Relaxed crystal structures

Sr4MnO5 (P-1), relaxed in r2SCAN+U:
{"group": "P-1", "cell": {"a": 6.174, "b": 7.168, "c": 7.904, "alpha": 76.57, "beta": 104.69, "gamma": 106.39}, "sites": [["Mn", "2i", 0.108, 0.8796, 0.1983], ["Sr", "2i", 0.2929, 0.5491, 0.5973], ["Sr", "2i", 0.4903, 0.2455, -0.0065], ["Sr", "2i", 0.7011, 0.9511, 0.3983], ["Sr", "2i", 0.9007, 0.6459, 0.8075], ["O", "2i", 0.827, 0.0484, 0.0857], ["O", "2i", 0.0056, 0.7596, 0.4758], ["O", "2i", 0.3967, 0.6554, 0.3], ["O", "2i", 0.3809, 0.132, 0.2944], ["O", "2i", 0.7887, 0.5377, 0.0991]]}

Sr5Mn2O9 (Cm), relaxed in r2SCAN+U:
{"group": "Cm", "cell": {"a": 11.116, "b": 8.272, "c": 5.628, "beta": 120.23}, "sites": [["Sr", "2a", 0, 0, 0], ["Sr", "2a", 0.2069, 0, 0.7059], ["Sr", "2a", 0.5586, 0, 0.0637], ["Sr", "4b", 0.3655, 0.257, 0.364], ["Mn", "4b", 0.1942, 0.343, 0.6927], ["O", "2a", 0.531, 0, 0.5168], ["O", "2a", 0.7694, 0, 0.0065], ["O", "2a", 0.7793, 0, 0.5481], ["O", "4b", 0.1046, 0.217, 0.829], ["O", "4b", 0.1295, 0.2172, 0.3773], ["O", "4b", 0.3588, 0.2262, 0.8816]]}

Sr3MnO4 (Fmmm), relaxed in r2SCAN+U:
{"group": "Fmmm", "cell": {"a": 7.329, "b": 14.362, "c": 10.248}, "sites": [["Mn", "8g", 0.1769, 0, 0], ["Sr", "16k", 0.25, 0.125, 0.25], ["Sr", "8h", 0, 0.2493, 0], ["O", "8i", 0, 0, 0.1707], ["O", "16o", 0.2565, 0.1312, 0], ["O", "8c", 0, 0.25, 0.25]]}

Sr4MnO5 (C2/m), relaxed in r2SCAN+U:
{"group": "C2/m", "cell": {"a": 6.317, "b": 17.97, "c": 6.314, "beta": 108.93}, "sites": [["Sr", "4g", 0, 0.1002, 0], ["Sr", "4g", 0, 0.302, 0], ["Sr", "4h", 0, 0.1974, 0.5], ["Sr", "4h", 0, 0.3998, 0.5], ["Mn", "4i", 0.1765, 0, 0.6766], ["O", "4i", 0.1682, 0, 0.3312], ["O", "8j", 0.2449, 0.3947, 0.2446], ["O", "8j", 0.2486, 0.3028, 0.7494]]}

Sr4MnO5 (P-1), relaxed in r2SCAN+U:
{"group": "P-1", "cell": {"a": 7.259, "b": 6.264, "c": 8.308, "alpha": 81.43, "beta": 102.92, "gamma": 72.87}, "sites": [["Mn", "2i", 0.1796, -0.002, 0.0043], ["Sr", "2i", 0.2073, 0.3966, 0.1942], ["Sr", "2i", 0.6963, 0.3966, 0.1947], ["Sr", "2i", 0.4074, 0.7972, 0.3931], ["Sr", "2i", 0.8918, 0.7928, 0.3746], ["O", "2i", 0.0377, 0.0661, 0.2083], ["O", "2i", 0.5672, 0.1047, 0.3332], ["O", "2i", 0.144, 0.3191, 0.8951], ["O", "2i", 0.6416, 0.3222, 0.8961], ["O", "2i", 0.2398, 0.502, 0.5023]]}

Sr5Mn3O12 (R-3), relaxed in r2SCAN+U:
{"group": "R-3", "cell": {"a": 5.626, "c": 30.316}, "sites": [["Sr", "3a", 0, 0, 0], ["Sr", "6c", 0, 0, 0.1308], ["Sr", "6c", 0, 0, 0.262], ["Mn", "3b", 0, 0, 0.5], ["Mn", "6c", 0, 0, 0.4139], ["O", "18f", 0.3143, 0.2141, 0.3884], ["O", "18f", 0.1077, 0.2988, 0.4614]]}
